Relaxed structures from a DFT study of an adlayer of atomic C on Si-terminated HfSi(210) (axes b < c < a)

They can include metastable forms and reference structures, such as a clean host or a free molecule. Learned potentials proposed many of the starting structures, and made any amorphous part.

A slab (CHf24Si24), relaxed in rev-vdW-DF2 with the first 20 atoms held:
49
Lattice="11.48 0 0 -4.7718 9.3161 0 0 0 20" pbc="T T F"
Si 0.788 1.233 6
Si 4.815 4.577 6
Si -1.598 5.891 6
Si 2.429 9.235 6
Hf 9.566 1.217 6.156
Hf 3.223 2.393 6.156
Hf 7.18 5.875 6.156
Hf 0.837 7.051 6.156
Hf 6.514 2.595 6.669
Hf 0.172 3.771 6.669
Hf 4.129 7.253 6.669
Hf -2.214 8.428 6.669
Si 4.923 0.411 6.825
Si 8.95 3.754 6.825
Si 2.537 5.069 6.825
Si 6.564 8.412 6.825
Si 2.329 3.303 8.543
Si 7.395 4.618 8.543
Si -0.057 7.961 8.543
Si 5.009 9.276 8.543
Hf 0.752 1.095 8.735
Hf 4.666 4.632 8.74
Hf -1.655 5.761 8.761
Hf 2.297 9.299 8.783
Hf 4.017 1.337 9.243
Hf 1.628 5.986 9.248
Hf 6.777 7.159 9.218
Si 6.418 2.544 9.339
Si 4.04 7.188 9.346
Si -2.304 8.4 9.343
Si 0.078 3.751 9.379
Hf 9.179 2.507 9.471
Hf 7.248 4.67 11.13
Hf 2.267 3.339 11.188
Hf -0.137 8.006 11.186
Hf 5.039 9.079 11.181
Si -0.011 1.973 11.269
Si 4.935 3.347 11.313
Si -2.512 6.724 11.358
Si 2.542 8.01 11.391
Hf 1.712 0.06 11.641
Hf 4.322 5.932 11.641
Hf 6.962 1.443 11.665
Hf -0.986 4.542 11.69
C 8.519 3.18 11.792
Si 1.526 5.83 12.038
Si 4.085 1.214 12.073
Si 6.688 7.222 12.089
Si 9.563 1.998 12.7

A slab (CHf24Si24), relaxed in rev-vdW-DF2 with the first 20 atoms held:
49
Lattice="11.48 0 0 -4.7718 9.3161 0 0 0 20" pbc="T T F"
Si 0.788 1.233 6
Si 4.815 4.577 6
Si -1.598 5.891 6
Si 2.429 9.235 6
Hf 9.566 1.217 6.156
Hf 3.223 2.393 6.156
Hf 7.18 5.875 6.156
Hf 0.837 7.051 6.156
Hf 6.514 2.595 6.669
Hf 0.172 3.771 6.669
Hf 4.129 7.253 6.669
Hf -2.214 8.428 6.669
Si 4.923 0.411 6.825
Si 8.95 3.754 6.825
Si 2.537 5.069 6.825
Si 6.564 8.412 6.825
Si 2.329 3.303 8.543
Si 7.395 4.618 8.543
Si -0.057 7.961 8.543
Si 5.009 9.276 8.543
Hf -1.662 5.77 8.745
Hf 0.74 1.109 8.758
Hf 4.683 4.607 8.787
Hf 2.305 9.271 8.752
Hf 9.17 2.487 9.248
Hf 1.639 6.007 9.211
Hf 6.792 7.143 9.246
Si 0.041 3.777 9.32
Hf 4.024 1.327 9.406
Si 6.431 2.523 9.372
Si 4.073 7.184 9.358
Si -2.312 8.417 9.367
Hf 2.187 3.487 11.138
Hf 7.342 4.514 11.208
Hf -0.089 7.803 11.159
Hf 5.029 9.195 11.186
Si -0.114 2.092 11.317
Si -2.553 6.707 11.318
Si 2.626 7.96 11.324
Si 4.879 3.254 11.443
Hf 6.88 1.234 11.613
Hf -0.779 4.759 11.626
Hf 4.42 5.919 11.629
Hf 1.851 0.22 11.663
C 3.406 1.939 11.775
Si 9.108 2.576 12.079
Si 1.638 5.905 12.118
Si 6.706 7.266 12.071
Si 4.438 0.638 12.533

A slab (C4Hf24Si24), relaxed in rev-vdW-DF2 with the first 20 atoms held:
52
Lattice="11.48 0 0 -4.7718 9.3161 0 0 0 20" pbc="T T F"
Si 0.788 1.233 6
Si 4.815 4.577 6
Si -1.598 5.891 6
Si 2.429 9.235 6
Hf 9.566 1.217 6.156
Hf 3.223 2.393 6.156
Hf 7.18 5.875 6.156
Hf 0.837 7.051 6.156
Hf 6.514 2.595 6.669
Hf 0.172 3.771 6.669
Hf 4.129 7.253 6.669
Hf -2.214 8.428 6.669
Si 4.923 0.411 6.825
Si 8.95 3.754 6.825
Si 2.537 5.069 6.825
Si 6.564 8.412 6.825
Si 2.329 3.303 8.543
Si 7.395 4.618 8.543
Si -0.057 7.961 8.543
Si 5.009 9.276 8.543
Hf 0.741 1.062 8.68
Hf 4.65 4.644 8.724
Hf -1.591 5.716 8.722
Hf 7.059 0.001 8.756
Hf 4.017 1.332 9.283
Si 6.441 2.559 9.336
Si 0.084 3.703 9.342
Hf 6.74 7.148 9.272
Si -2.31 8.372 9.255
Hf 9.199 2.515 9.434
Si 3.997 7.195 9.381
Hf 1.592 5.948 9.483
Si -0.063 1.92 11.154
Hf 2.368 3.002 11.205
Si 5.064 3.456 11.201
Hf 7.362 4.784 11.158
Si -2.151 6.67 11.219
Hf -0.213 8.411 11.232
Hf 4.926 9.184 11.172
Si 2.499 8.199 11.31
C 7.555 6.965 11.477
Hf -3.339 9.11 11.547
C 3.279 0.88 11.701
Hf 7.17 1.63 11.712
Hf -0.69 4.516 11.707
Hf 3.867 5.828 11.704
C 1.759 4.968 11.789
C 8.672 3.346 11.9
Si 1.225 6.545 12.521
Si 6.064 7.172 12.492
Si 4.646 1.617 12.675
Si 9.694 2.112 12.792

A slab (C4Hf24Si24), relaxed in rev-vdW-DF2 with the first 20 atoms held:
52
Lattice="11.48 0 0 -4.7718 9.3161 0 0 0 20" pbc="T T F"
Si 0.788 1.233 6
Si 4.815 4.577 6
Si -1.598 5.891 6
Si 2.429 9.235 6
Hf 9.566 1.217 6.156
Hf 3.223 2.393 6.156
Hf 7.18 5.875 6.156
Hf 0.837 7.051 6.156
Hf 6.514 2.595 6.669
Hf 0.172 3.771 6.669
Hf 4.129 7.253 6.669
Hf -2.214 8.428 6.669
Si 4.923 0.411 6.825
Si 8.95 3.754 6.825
Si 2.537 5.069 6.825
Si 6.564 8.412 6.825
Si 2.329 3.303 8.543
Si 7.395 4.618 8.543
Si -0.057 7.961 8.543
Si 5.009 9.276 8.543
Hf -1.619 5.755 8.721
Hf 2.308 9.283 8.689
Hf 0.722 1.081 8.752
Hf 4.664 4.577 8.782
Hf 6.826 7.128 9.154
Hf 4.056 1.331 9.324
Hf 9.161 2.465 9.331
Si 6.459 2.551 9.307
Si 0.043 3.714 9.343
Si -2.29 8.451 9.33
Hf 1.63 5.978 9.418
Si 4.064 7.125 9.355
Hf 2.151 3.164 11.147
Si 2.609 8.11 11.137
Hf 7.085 4.792 11.214
Si -2.414 6.731 11.154
Hf 5.117 8.937 11.206
Hf -0.183 8.355 11.266
Si -0.254 2.02 11.362
Si 4.889 3.17 11.368
C 7.176 7.102 11.392
Hf 7.134 1.469 11.567
Hf -0.45 4.924 11.645
C 5.001 1.203 11.737
C 9.374 1.626 11.691
Hf 3.966 5.739 11.699
Hf -3.416 9.148 11.653
C 1.783 5.096 11.853
Si 8.976 3.329 12.322
Si 3.353 1.172 12.515
Si 1.432 6.707 12.661
Si 6.081 7.003 12.918

A slab (C4Hf24Si24), relaxed in rev-vdW-DF2 with the first 20 atoms held:
52
Lattice="11.48 0 0 -4.7718 9.3161 0 0 0 20" pbc="T T F"
Si 0.788 1.233 6
Si 4.815 4.577 6
Si -1.598 5.891 6
Si 2.429 9.235 6
Hf 9.566 1.217 6.156
Hf 3.223 2.393 6.156
Hf 7.18 5.875 6.156
Hf 0.837 7.051 6.156
Hf 6.514 2.595 6.669
Hf 0.172 3.771 6.669
Hf 4.129 7.253 6.669
Hf -2.214 8.428 6.669
Si 4.923 0.411 6.825
Si 8.95 3.754 6.825
Si 2.537 5.069 6.825
Si 6.564 8.412 6.825
Si 2.329 3.303 8.543
Si 7.395 4.618 8.543
Si -0.057 7.961 8.543
Si 5.009 9.276 8.543
Hf 7.063 0.016 8.723
Hf 0.761 1.087 8.722
Hf 4.644 4.634 8.737
Hf -1.645 5.741 8.733
Hf 4.015 1.346 9.229
Hf 6.842 7.156 9.16
Si 6.4 2.564 9.337
Hf 1.618 5.961 9.306
Si 4.082 7.179 9.346
Si -2.265 8.42 9.315
Hf 9.139 2.49 9.434
Si 0.06 3.714 9.391
Hf 2.248 3.122 11.164
Si 4.867 3.366 11.245
Hf 7.104 4.819 11.216
Si -2.481 6.72 11.236
Si 2.721 8.29 11.191
Si -0.078 1.906 11.264
Hf -0.041 7.993 11.316
Hf 5.249 8.89 11.252
C 7.161 7.294 11.43
C 1.8 6.779 11.503
Hf -3.158 9.273 11.607
Hf 6.821 1.492 11.713
Hf -1.2 4.415 11.677
Hf 3.84 5.822 11.673
C 8.387 3.234 11.826
Si 3.946 1.268 12.196
Si 1.231 5.294 12.381
Si 9.425 1.899 12.531
C 5.379 0.219 12.663
Si 6.046 6.875 12.892

A slab (C4Hf24Si24), relaxed in rev-vdW-DF2 with the first 20 atoms held:
52
Lattice="11.48 0 0 -4.7718 9.3161 0 0 0 20" pbc="T T F"
Si 0.788 1.233 6
Si 4.815 4.577 6
Si -1.598 5.891 6
Si 2.429 9.235 6
Hf 9.566 1.217 6.156
Hf 3.223 2.393 6.156
Hf 7.18 5.875 6.156
Hf 0.837 7.051 6.156
Hf 6.514 2.595 6.669
Hf 0.172 3.771 6.669
Hf 4.129 7.253 6.669
Hf -2.214 8.428 6.669
Si 4.923 0.411 6.825
Si 8.95 3.754 6.825
Si 2.537 5.069 6.825
Si 6.564 8.412 6.825
Si 2.329 3.303 8.543
Si 7.395 4.618 8.543
Si -0.057 7.961 8.543
Si 5.009 9.276 8.543
Hf 0.715 1.096 8.701
Hf -1.63 5.741 8.695
Hf 4.682 4.646 8.751
Hf 2.28 9.284 8.771
Hf 9.197 2.492 9.185
Hf 4.014 1.344 9.327
Si 6.465 2.533 9.328
Si -2.345 8.412 9.282
Si 0.086 3.765 9.369
Hf 1.629 5.988 9.382
Si 4.01 7.195 9.354
Hf 6.768 7.164 9.391
Hf 9.593 0.008 11.145
Si -2.347 6.743 11.102
Si -0.124 2.077 11.179
Hf 2.413 3.016 11.228
Hf 7.672 4.424 11.227
Hf -0.22 8.356 11.231
Si 5.164 3.437 11.251
Si 2.499 7.942 11.394
Hf 6.913 1.308 11.593
Hf -3.457 9.182 11.569
C 3.142 0.949 11.732
Hf -0.424 4.907 11.722
Hf 4.729 6.128 11.656
C 1.037 6.695 11.731
C 6.156 7.865 11.801
Si 9.239 2.474 12.294
Si 2.225 5.417 12.339
Si 7.279 6.671 12.602
Si 4.575 1.589 12.652
C 9.272 4.263 12.669

A slab (C6Hf24Si24), relaxed in rev-vdW-DF2 with the first 20 atoms held:
54
Lattice="11.48 0 0 -4.7718 9.3161 0 0 0 20" pbc="T T F"
Si 0.788 1.233 6
Si 4.815 4.577 6
Si -1.598 5.891 6
Si 2.429 9.235 6
Hf 9.566 1.217 6.156
Hf 3.223 2.393 6.156
Hf 7.18 5.875 6.156
Hf 0.837 7.051 6.156
Hf 6.514 2.595 6.669
Hf 0.172 3.771 6.669
Hf 4.129 7.253 6.669
Hf -2.214 8.428 6.669
Si 4.923 0.411 6.825
Si 8.95 3.754 6.825
Si 2.537 5.069 6.825
Si 6.564 8.412 6.825
Si 2.329 3.303 8.543
Si 7.395 4.618 8.543
Si -0.057 7.961 8.543
Si 5.009 9.276 8.543
Hf 0.72 1.065 8.704
Hf 4.673 4.613 8.752
Hf -1.598 5.728 8.82
Hf 2.288 9.281 8.784
Hf 4.022 1.328 9.232
Hf 6.74 7.143 9.247
Si -2.324 8.367 9.246
Hf 9.222 2.496 9.269
Si 0.11 3.705 9.308
Si 6.466 2.545 9.385
Si 4.015 7.195 9.377
Hf 1.639 5.959 9.461
Hf 4.923 9.251 11.135
Hf 2.381 2.952 11.156
Si -0.091 1.918 11.29
Si 5.114 3.425 11.314
Hf 7.462 4.765 11.266
C 7.671 6.897 11.286
Hf -0.241 8.316 11.269
Si 2.47 8.27 11.507
Hf -3.36 9.061 11.526
C 3.281 0.86 11.568
Hf 7.235 1.634 11.747
C 9.549 2.171 11.67
Hf -0.462 4.527 11.7
C 1.847 4.949 11.729
Hf 3.919 5.817 11.674
Si -2.132 6.604 12.058
Si 6.125 7.19 12.295
C 5.97 0.094 12.534
Si 1.365 6.451 12.64
Si 4.645 1.369 12.723
C -2.312 4.988 12.829
Si 8.791 3.264 13.162

A slab (C6Hf24Si24), relaxed in rev-vdW-DF2 with the first 20 atoms held:
54
Lattice="11.48 0 0 -4.7718 9.3161 0 0 0 20" pbc="T T F"
Si 0.788 1.233 6
Si 4.815 4.577 6
Si -1.598 5.891 6
Si 2.429 9.235 6
Hf 9.566 1.217 6.156
Hf 3.223 2.393 6.156
Hf 7.18 5.875 6.156
Hf 0.837 7.051 6.156
Hf 6.514 2.595 6.669
Hf 0.172 3.771 6.669
Hf 4.129 7.253 6.669
Hf -2.214 8.428 6.669
Si 4.923 0.411 6.825
Si 8.95 3.754 6.825
Si 2.537 5.069 6.825
Si 6.564 8.412 6.825
Si 2.329 3.303 8.543
Si 7.395 4.618 8.543
Si -0.057 7.961 8.543
Si 5.009 9.276 8.543
Hf 0.714 1.091 8.712
Hf -1.617 5.751 8.724
Hf 4.669 4.583 8.801
Hf 2.285 9.272 8.812
Hf 3.977 1.331 9.218
Hf 6.842 7.134 9.153
Si -2.314 8.423 9.242
Si 0.073 3.721 9.337
Hf 9.181 2.493 9.354
Si 6.422 2.552 9.406
Hf 1.624 5.982 9.389
Si 4.064 7.148 9.355
Hf 2.328 3.089 11.146
Hf 7.297 4.875 11.237
Si -2.379 6.84 11.205
Hf 5.144 8.927 11.218
Si -0.183 2.023 11.347
Hf -0.193 8.424 11.251
C 7.215 7.242 11.409
Si 2.517 8.31 11.521
Hf -3.248 9.313 11.523
C 3.411 1.042 11.565
Hf -0.452 4.95 11.611
Hf 7.264 1.596 11.713
C 9.453 1.641 11.684
C 1.758 5.068 11.742
Hf 3.806 5.876 11.703
Si 5.07 3.508 11.753
Si 9.12 3.34 12.394
C 6.027 0.059 12.615
C 5.619 5.091 12.619
Si 1.357 6.566 12.748
Si 4.717 1.328 12.902
Si 6.08 6.863 12.883

A slab (C6Hf24Si24), relaxed in rev-vdW-DF2 with the first 20 atoms held:
54
Lattice="11.48 0 0 -4.7718 9.3161 0 0 0 20" pbc="T T F"
Si 0.788 1.233 6
Si 4.815 4.577 6
Si -1.598 5.891 6
Si 2.429 9.235 6
Hf 9.566 1.217 6.156
Hf 3.223 2.393 6.156
Hf 7.18 5.875 6.156
Hf 0.837 7.051 6.156
Hf 6.514 2.595 6.669
Hf 0.172 3.771 6.669
Hf 4.129 7.253 6.669
Hf -2.214 8.428 6.669
Si 4.923 0.411 6.825
Si 8.95 3.754 6.825
Si 2.537 5.069 6.825
Si 6.564 8.412 6.825
Si 2.329 3.303 8.543
Si 7.395 4.618 8.543
Si -0.057 7.961 8.543
Si 5.009 9.276 8.543
Hf 0.748 1.053 8.662
Hf -1.61 5.718 8.732
Hf 4.654 4.641 8.752
Hf 2.296 9.302 8.824
Hf 3.967 1.341 9.212
Si 0.076 3.711 9.312
Hf 6.747 7.176 9.296
Si -2.306 8.366 9.277
Hf 9.182 2.528 9.405
Si 6.402 2.55 9.377
Hf 1.633 5.936 9.418
Si 4 7.212 9.393
Si -0.044 1.906 11.1
Hf 2.359 3.045 11.147
Hf 7.381 4.83 11.165
Hf 4.904 9.208 11.165
Si 5.079 3.497 11.332
Si -2.041 6.681 11.255
Hf -0.161 8.539 11.298
Hf -3.327 9.129 11.549
C 7.697 6.956 11.581
C 3.275 0.992 11.689
Hf -0.633 4.549 11.705
C 1.759 5.029 11.698
Hf 3.838 5.887 11.712
Si 2.455 8.368 11.715
Hf 7.259 1.705 11.763
C 8.746 3.435 11.898
Si 6.106 7.216 12.39
C -0.603 6.681 12.45
C 5.988 0.229 12.691
Si 1.208 6.467 12.707
Si 9.772 2.18 12.766
Si 4.655 1.48 12.852

A slab (C8Hf24Si24), relaxed in rev-vdW-DF2 with the first 20 atoms held:
56
Lattice="11.48 0 0 -4.7718 9.3161 0 0 0 20" pbc="T T F"
Si 0.788 1.233 6
Si 4.815 4.577 6
Si -1.598 5.891 6
Si 2.429 9.235 6
Hf 9.566 1.217 6.156
Hf 3.223 2.393 6.156
Hf 7.18 5.875 6.156
Hf 0.837 7.051 6.156
Hf 6.514 2.595 6.669
Hf 0.172 3.771 6.669
Hf 4.129 7.253 6.669
Hf -2.214 8.428 6.669
Si 4.923 0.411 6.825
Si 8.95 3.754 6.825
Si 2.537 5.069 6.825
Si 6.564 8.412 6.825
Si 2.329 3.303 8.543
Si 7.395 4.618 8.543
Si -0.057 7.961 8.543
Si 5.009 9.276 8.543
Hf 0.724 1.065 8.705
Hf -1.634 5.749 8.729
Hf 4.64 4.609 8.753
Hf 2.316 9.293 8.888
Hf 3.98 1.353 9.209
Hf 9.151 2.511 9.314
Si 6.412 2.568 9.338
Si 0.05 3.749 9.253
Hf 1.593 5.931 9.339
Si 4.022 7.152 9.346
Hf 6.797 7.165 9.254
Si -2.294 8.413 9.306
Si -0.177 2.018 11.031
Hf 2.316 3.068 11.169
Hf 7.534 4.765 11.229
Si -2.063 6.763 11.282
Hf -0.163 8.587 11.275
Hf 4.94 9.042 11.264
Si 5.063 3.631 11.369
C 7.64 7.037 11.534
C 3.246 1.025 11.571
Hf -0.637 4.643 11.63
Hf 7.106 1.711 11.72
C 1.684 5.096 11.664
Hf 3.75 5.939 11.708
Hf -3.398 9.249 11.671
C 8.978 3.121 11.853
Si 2.472 8.42 11.891
C 5.658 5.065 12.448
C -0.648 6.772 12.499
Si 6.11 6.832 12.467
C -0.362 0.901 12.559
Si 4.516 1.768 12.709
Si 1.152 6.536 12.698
C 8.305 0.335 12.844
Si 9.521 1.706 13.145

A slab (C8Hf24Si24), relaxed in rev-vdW-DF2 with the first 20 atoms held:
56
Lattice="11.48 0 0 -4.7718 9.3161 0 0 0 20" pbc="T T F"
Si 0.788 1.233 6
Si 4.815 4.577 6
Si -1.598 5.891 6
Si 2.429 9.235 6
Hf 9.566 1.217 6.156
Hf 3.223 2.393 6.156
Hf 7.18 5.875 6.156
Hf 0.837 7.051 6.156
Hf 6.514 2.595 6.669
Hf 0.172 3.771 6.669
Hf 4.129 7.253 6.669
Hf -2.214 8.428 6.669
Si 4.923 0.411 6.825
Si 8.95 3.754 6.825
Si 2.537 5.069 6.825
Si 6.564 8.412 6.825
Si 2.329 3.303 8.543
Si 7.395 4.618 8.543
Si -0.057 7.961 8.543
Si 5.009 9.276 8.543
Hf 0.734 1.066 8.69
Hf -1.625 5.752 8.711
Hf 4.646 4.594 8.792
Hf 2.306 9.294 8.852
Hf 3.964 1.344 9.176
Hf 9.178 2.519 9.289
Si 0.08 3.76 9.258
Hf 6.793 7.178 9.273
Si -2.303 8.399 9.302
Si 6.412 2.547 9.433
Hf 1.622 5.959 9.39
Si 4.038 7.155 9.4
Si -0.141 2.006 11.019
Hf 2.314 3.058 11.121
Hf 7.544 4.767 11.193
Hf 4.937 9.102 11.23
Si -2.067 6.726 11.284
Hf -0.157 8.561 11.279
Si 5.12 3.539 11.538
C 7.646 7.051 11.546
C 3.319 1.058 11.622
C 9.045 3.171 11.698
Hf -0.631 4.59 11.672
C 1.693 5.043 11.683
Hf -3.354 9.26 11.654
Hf 7.346 1.674 11.803
Hf 3.738 5.931 11.795
Si 2.438 8.387 11.756
C 5.687 5.071 12.431
C -0.356 0.887 12.52
C -0.631 6.716 12.466
Si 6.106 6.851 12.451
C 5.986 0.231 12.708
Si 1.162 6.478 12.724
Si 4.678 1.489 12.868
Si 9.757 2.067 13.188

A slab (C8Hf24Si24), relaxed in rev-vdW-DF2 with the first 20 atoms held:
56
Lattice="11.48 0 0 -4.7718 9.3161 0 0 0 20" pbc="T T F"
Si 0.788 1.233 6
Si 4.815 4.577 6
Si -1.598 5.891 6
Si 2.429 9.235 6
Hf 9.566 1.217 6.156
Hf 3.223 2.393 6.156
Hf 7.18 5.875 6.156
Hf 0.837 7.051 6.156
Hf 6.514 2.595 6.669
Hf 0.172 3.771 6.669
Hf 4.129 7.253 6.669
Hf -2.214 8.428 6.669
Si 4.923 0.411 6.825
Si 8.95 3.754 6.825
Si 2.537 5.069 6.825
Si 6.564 8.412 6.825
Si 2.329 3.303 8.543
Si 7.395 4.618 8.543
Si -0.057 7.961 8.543
Si 5.009 9.276 8.543
Hf 0.737 1.064 8.689
Hf -1.625 5.751 8.713
Hf 4.646 4.595 8.791
Hf 2.307 9.296 8.851
Hf 3.965 1.345 9.177
Hf 9.176 2.519 9.287
Si 0.079 3.76 9.257
Hf 6.793 7.177 9.271
Si -2.303 8.399 9.302
Si 6.412 2.549 9.435
Hf 1.622 5.959 9.392
Si 4.037 7.157 9.401
Si -0.149 2.006 11.009
Hf 2.313 3.056 11.121
Hf 7.546 4.768 11.198
Hf 4.942 9.102 11.229
Si -2.071 6.731 11.287
Hf -0.157 8.559 11.276
Si 5.12 3.538 11.541
C 7.641 7.055 11.545
C 3.32 1.057 11.62
C 9.048 3.181 11.722
Hf -0.632 4.597 11.667
C 1.693 5.04 11.687
Si 2.439 8.383 11.744
Hf -3.356 9.266 11.653
Hf 7.349 1.669 11.803
Hf 3.738 5.929 11.797
C 5.687 5.07 12.433
C -0.35 0.907 12.526
C -0.63 6.715 12.466
Si 6.106 6.849 12.455
C 5.987 0.226 12.703
Si 1.164 6.476 12.727
Si 4.679 1.484 12.866
Si 9.723 2.028 13.192

A slab (C8Hf24Si24), relaxed in rev-vdW-DF2 with the first 20 atoms held:
56
Lattice="11.48 0 0 -4.7718 9.3161 0 0 0 20" pbc="T T F"
Si 0.788 1.233 6
Si 4.815 4.577 6
Si -1.598 5.891 6
Si 2.429 9.235 6
Hf 9.566 1.217 6.156
Hf 3.223 2.393 6.156
Hf 7.18 5.875 6.156
Hf 0.837 7.051 6.156
Hf 6.514 2.595 6.669
Hf 0.172 3.771 6.669
Hf 4.129 7.253 6.669
Hf -2.214 8.428 6.669
Si 4.923 0.411 6.825
Si 8.95 3.754 6.825
Si 2.537 5.069 6.825
Si 6.564 8.412 6.825
Si 2.329 3.303 8.543
Si 7.395 4.618 8.543
Si -0.057 7.961 8.543
Si 5.009 9.276 8.543
Hf 0.726 1.085 8.686
Hf 4.654 4.604 8.768
Hf -1.643 5.748 8.788
Hf 2.297 9.29 8.805
Hf 3.981 1.329 9.216
Hf 9.192 2.479 9.245
Hf 6.805 7.147 9.245
Si 0.07 3.709 9.271
Hf 1.577 5.936 9.341
Si -2.319 8.396 9.258
Si 6.406 2.578 9.399
Si 4.017 7.178 9.379
Hf 2.338 3.041 11.142
Hf 4.981 9.153 11.208
Si -0.121 1.918 11.274
Hf 7.199 4.827 11.275
Hf -0.169 8.522 11.311
C 7.145 7.284 11.546
Hf -3.228 9.255 11.516
C 9.518 2.22 11.584
Hf -0.608 4.536 11.624
Si -2.38 6.733 11.608
C 3.428 1.038 11.663
Hf 7.251 1.667 11.71
C 1.665 5 11.693
Hf 3.691 5.921 11.715
Si 4.985 3.511 12.074
C -2.481 5.141 12.521
Si 1.122 6.516 12.497
Si 2.694 8.4 12.53
C 5.508 5.131 12.72
C 6.035 0.178 12.813
Si 5.938 6.864 12.934
C 4.409 7.855 12.889
Si 8.783 3.389 13.047
Si 4.651 1.36 13.142

A slab (C9Hf24Si24), relaxed in rev-vdW-DF2 with the first 20 atoms held:
57
Lattice="11.48 0 0 -4.7718 9.3161 0 0 0 20" pbc="T T F"
Si 0.788 1.233 6
Si 4.815 4.577 6
Si -1.598 5.891 6
Si 2.429 9.235 6
Hf 9.566 1.217 6.156
Hf 3.223 2.393 6.156
Hf 7.18 5.875 6.156
Hf 0.837 7.051 6.156
Hf 6.514 2.595 6.669
Hf 0.172 3.771 6.669
Hf 4.129 7.253 6.669
Hf -2.214 8.428 6.669
Si 4.923 0.411 6.825
Si 8.95 3.754 6.825
Si 2.537 5.069 6.825
Si 6.564 8.412 6.825
Si 2.329 3.303 8.543
Si 7.395 4.618 8.543
Si -0.057 7.961 8.543
Si 5.009 9.276 8.543
Hf 0.73 1.077 8.68
Hf -1.653 5.769 8.733
Hf 4.656 4.587 8.782
Hf 2.309 9.298 8.799
Hf 3.966 1.34 9.186
Hf 9.161 2.533 9.285
Si 0.068 3.775 9.267
Hf 1.617 5.944 9.32
Hf 6.794 7.17 9.256
Si -2.308 8.414 9.324
Si 6.396 2.547 9.413
Si 4.027 7.171 9.357
Si -0.148 2.045 10.995
Hf 2.304 3.067 11.132
Hf 7.486 4.775 11.183
Hf -0.101 8.607 11.329
Hf 4.872 9.114 11.28
Si -2.212 6.778 11.36
C 8.977 3.14 11.634
Hf 3.78 5.834 11.636
C 7.427 7.128 11.649
C 3.366 1.05 11.669
Si 5.136 3.48 11.701
Hf -0.686 4.623 11.685
C 1.683 5.065 11.724
Hf -3.369 9.3 11.654
Hf 7.309 1.648 11.76
C -0.67 6.768 12.437
C -0.369 0.916 12.476
C 5.676 5.025 12.526
Si 1.115 6.481 12.727
Si 2.625 8.372 12.739
C 4.369 7.627 12.821
C 5.997 0.255 12.911
Si 6.029 6.758 12.878
Si 4.643 1.497 13.041
Si 9.871 2.234 13.137

A slab (C9Hf24Si24), relaxed in rev-vdW-DF2 with the first 20 atoms held:
57
Lattice="11.48 0 0 -4.7718 9.3161 0 0 0 20" pbc="T T F"
Si 0.788 1.233 6
Si 4.815 4.577 6
Si -1.598 5.891 6
Si 2.429 9.235 6
Hf 9.566 1.217 6.156
Hf 3.223 2.393 6.156
Hf 7.18 5.875 6.156
Hf 0.837 7.051 6.156
Hf 6.514 2.595 6.669
Hf 0.172 3.771 6.669
Hf 4.129 7.253 6.669
Hf -2.214 8.428 6.669
Si 4.923 0.411 6.825
Si 8.95 3.754 6.825
Si 2.537 5.069 6.825
Si 6.564 8.412 6.825
Si 2.329 3.303 8.543
Si 7.395 4.618 8.543
Si -0.057 7.961 8.543
Si 5.009 9.276 8.543
Hf 0.731 1.077 8.68
Hf -1.653 5.769 8.733
Hf 4.656 4.587 8.782
Hf 2.309 9.298 8.8
Hf 3.966 1.339 9.186
Hf 9.16 2.533 9.285
Si 0.068 3.774 9.268
Hf 1.616 5.944 9.32
Hf 6.794 7.171 9.256
Si -2.308 8.414 9.324
Si 6.396 2.547 9.413
Si 4.027 7.171 9.358
Si -0.151 2.044 10.992
Hf 2.302 3.066 11.132
Hf 7.486 4.775 11.182
Hf -0.101 8.604 11.328
Hf 4.873 9.114 11.281
Si -2.213 6.778 11.36
C 8.978 3.139 11.633
Hf 3.778 5.834 11.637
C 7.426 7.129 11.649
C 3.366 1.049 11.667
Si 5.135 3.48 11.699
Hf -0.687 4.622 11.686
C 1.682 5.063 11.724
Hf -3.369 9.3 11.653
Hf 7.309 1.648 11.761
C -0.67 6.766 12.436
C -0.367 0.92 12.476
C 5.676 5.023 12.526
Si 1.115 6.479 12.727
Si 2.626 8.371 12.736
C 4.37 7.627 12.821
C 5.996 0.253 12.909
Si 6.029 6.756 12.876
Si 4.643 1.496 13.039
Si 9.863 2.228 13.138

A slab (C9Hf24Si24), relaxed in rev-vdW-DF2 with the first 20 atoms held:
57
Lattice="11.48 0 0 -4.7718 9.3161 0 0 0 20" pbc="T T F"
Si 0.788 1.233 6
Si 4.815 4.577 6
Si -1.598 5.891 6
Si 2.429 9.235 6
Hf 9.566 1.217 6.156
Hf 3.223 2.393 6.156
Hf 7.18 5.875 6.156
Hf 0.837 7.051 6.156
Hf 6.514 2.595 6.669
Hf 0.172 3.771 6.669
Hf 4.129 7.253 6.669
Hf -2.214 8.428 6.669
Si 4.923 0.411 6.825
Si 8.95 3.754 6.825
Si 2.537 5.069 6.825
Si 6.564 8.412 6.825
Si 2.329 3.303 8.543
Si 7.395 4.618 8.543
Si -0.057 7.961 8.543
Si 5.009 9.276 8.543
Hf 0.775 1.052 8.619
Hf 4.676 4.624 8.715
Hf -1.657 5.759 8.726
Hf 2.309 9.249 8.782
Hf 3.992 1.383 9.231
Si 6.443 2.478 9.308
Hf 9.123 2.526 9.292
Si 0.026 3.733 9.279
Hf 6.752 7.185 9.283
Si -2.307 8.417 9.318
Hf 1.628 5.94 9.354
Si 4.002 7.137 9.386
Si -0.226 1.782 10.824
Si 5.211 3.485 11.12
Hf 7.495 4.934 11.203
Si -2.012 6.825 11.24
Hf 4.63 9.137 11.201
Hf 2.172 3.029 11.423
Hf -0.024 8.722 11.359
C 1.778 5.228 11.526
Hf -3.356 9.245 11.62
C 3.32 1.033 11.659
Hf -0.599 4.597 11.679
Hf 7.306 1.81 11.755
C 7.739 7.072 11.762
Hf 3.91 5.615 11.871
C 8.853 3.503 11.981
Si 5.992 7.224 12.26
C -0.595 6.785 12.405
C 0.262 2.578 12.481
Si 1.187 6.64 12.469
Si 9.897 2.139 12.712
C 4.11 3.569 12.683
Si 4.552 1.786 12.826
C 4.179 7.642 12.815
Si 2.472 8.584 12.808
C 5.941 0.632 13.041
